Relaxed crystal structures

KMgH3 (Pm-3m), relaxed in HSE06:
{"group": "Pm-3m", "cell": {"a": 4}, "sites": [["K", "1a", 0, 0, 0], ["Mg", "1b", 0.5, 0.5, 0.5], ["H", "3c", 0, 0.5, 0.5]]}

K2MgH4 (I4/mmm), relaxed in r2SCAN:
{"group": "I4/mmm", "cell": {"a": 4.011, "c": 13.526}, "sites": [["K", "4e", 0, 0, 0.3559], ["Mg", "2a", 0, 0, 0], ["H", "4c", 0, 0.5, 0], ["H", "4e", 0, 0, 0.1479]]}

Y4MgH6 (I4/mmm), relaxed in r2SCAN:
{"group": "I4/mmm", "cell": {"a": 3.702, "c": 23.575}, "sites": [["Mg", "2a", 0, 0, 0], ["Y", "4e", 0, 0, 0.4124], ["Y", "4e", 0, 0, 0.1944], ["H", "8g", 0, 0.5, 0.1408], ["H", "4d", 0, 0.5, 0.25]]}

Sc4MgH6 (I4/mmm), relaxed in r2SCAN:
{"group": "I4/mmm", "cell": {"a": 3.385, "c": 22.403}, "sites": [["Mg", "2a", 0, 0, 0], ["Sc", "4e", 0, 0, 0.4061], ["Sc", "4e", 0, 0, 0.1967], ["H", "8g", 0, 0.5, 0.1443], ["H", "4d", 0, 0.5, 0.25]]}
